Relaxed surfaces of ScPt4Zn3 (P4/mmm)

Miller indices refer to the conventional cell with roughly a = 2.9 Å, c = 13.9 Å. A slab's termination, or an adsorbate's site, needn't be the most stable one. Unless it was free, the lattice is the bulk crystal's, which may come from another functional.

A (104) slab (16 Pt, 4 Sc and 12 Zn atoms), relaxed in RPBE with the first 16 atoms held:
32
Lattice="2.985 0 0 0 18.4698 0 0 0 21.9257" pbc="T T F"
Zn 0 4.098 9.734
Pt 1.492 6.399 9.727
Pt 1.492 1.851 9.786
Sc 0 8.821 9.824
Zn 0 18.056 9.824
Pt 1.492 11.244 9.921
Zn 0 13.545 9.914
Pt 1.492 15.792 9.862
Zn 0 2.168 12.012
Pt 1.492 4.469 12.005
Sc 0 6.892 12.102
Pt 1.492 13.863 12.139
Zn 0 16.127 12.102
Pt 1.492 18.391 12.064
Pt 1.492 9.315 12.198
Zn 0 11.615 12.191
Zn 0 1.868 7.438
Zn 0 6.402 7.403
Pt 1.492 8.813 7.53
Zn 0 15.881 7.497
Pt 1.492 4.14 7.602
Sc 0 11.256 7.553
Pt 1.492 13.577 7.731
Pt 1.492 18.096 7.686
Pt 1.492 2.137 14.195
Pt 1.492 16.087 14.239
Pt 1.492 11.574 14.324
Sc 0 4.457 14.372
Pt 1.492 6.9 14.396
Zn 0 18.302 14.429
Zn 0 9.312 14.523
Zn 0 13.845 14.488

A (104) slab with C added as an adsorbate (1 C, 48 Pt, 12 Sc and 36 Zn atoms), relaxed in RPBE with the first 48 atoms held:
97
Lattice="8.955 0 0 0 18.4698 0 0 0 21.9257" pbc="T T F"
Zn 0 1.868 6.188
Zn 2.985 1.868 6.188
Zn 5.97 1.868 6.188
Zn 0 6.402 6.153
Zn 2.985 6.402 6.153
Zn 5.97 6.402 6.153
Zn 0 15.881 6.247
Zn 2.985 15.881 6.247
Zn 5.97 15.881 6.247
Pt 1.492 8.813 6.28
Pt 4.477 8.813 6.28
Pt 7.462 8.813 6.28
Sc 0 11.256 6.303
Sc 2.985 11.256 6.303
Sc 5.97 11.256 6.303
Pt 1.492 4.14 6.352
Pt 4.477 4.14 6.352
Pt 7.462 4.14 6.352
Pt 1.492 18.096 6.436
Pt 4.477 18.096 6.436
Pt 7.462 18.096 6.436
Pt 1.492 13.577 6.481
Pt 4.477 13.577 6.481
Pt 7.462 13.577 6.481
Pt 1.492 1.851 8.536
Pt 4.477 1.851 8.536
Pt 7.462 1.851 8.536
Zn 0 4.098 8.484
Zn 2.985 4.098 8.484
Zn 5.97 4.098 8.484
Pt 1.492 6.399 8.477
Pt 4.477 6.399 8.477
Pt 7.462 6.399 8.477
Sc 0 8.821 8.574
Sc 2.985 8.821 8.574
Sc 5.97 8.821 8.574
Pt 1.492 15.792 8.612
Pt 4.477 15.792 8.612
Pt 7.462 15.792 8.612
Zn 0 18.056 8.574
Zn 2.985 18.056 8.574
Zn 5.97 18.056 8.574
Pt 1.492 11.244 8.671
Pt 4.477 11.244 8.671
Pt 7.462 11.244 8.671
Zn 0 13.545 8.664
Zn 2.985 13.545 8.664
Zn 5.97 13.545 8.664
Zn 2.992 1.935 10.71
Zn 5.892 1.946 10.722
Pt 1.499 4.208 10.716
Pt 7.421 4.212 10.732
Zn 8.921 1.928 10.778
Pt 4.435 4.277 10.793
Sc 3.051 6.668 10.836
Zn 2.971 15.906 10.797
Zn 5.972 15.908 10.806
Zn 8.949 15.912 10.799
Pt 1.485 18.163 10.801
Pt 4.466 18.151 10.81
Pt 7.444 18.158 10.797
Zn 0.011 11.397 10.909
Zn 3.013 11.424 10.929
Zn 6 11.384 10.889
Pt 7.469 13.644 10.886
Pt 1.492 13.652 10.885
Pt 4.492 13.658 10.887
Sc 6.035 6.656 10.964
Pt 7.522 9.028 10.979
Pt 4.517 9.11 10.973
Pt 1.559 9.158 10.958
Sc 0.063 6.528 11.065
Pt 7.209 1.762 12.907
Pt 1.567 1.872 12.897
Pt 4.349 2.018 12.948
Pt 4.45 15.918 12.944
Pt 7.466 11.539 13.042
Pt 4.573 11.6 13.043
Pt 1.471 15.951 12.95
Pt 7.465 15.99 12.952
Pt 1.497 11.612 13.058
Sc 8.764 3.826 13.195
Sc 5.771 4.311 13.155
Sc 2.598 4.625 13.236
Pt 4.616 6.871 13.208
Pt 1.74 7.358 13.167
Zn 2.983 18.1 13.216
Zn 8.944 18.18 13.181
Zn 6.033 9.263 13.285
Zn 0.021 9.419 13.303
Zn 2.99 13.765 13.279
Zn 6.014 13.812 13.28
Zn 8.933 13.788 13.275
Zn 5.832 18.081 13.261
Pt 7.59 6.457 13.416
Zn 3.124 9.537 13.412
C 0.631 5.804 13.607
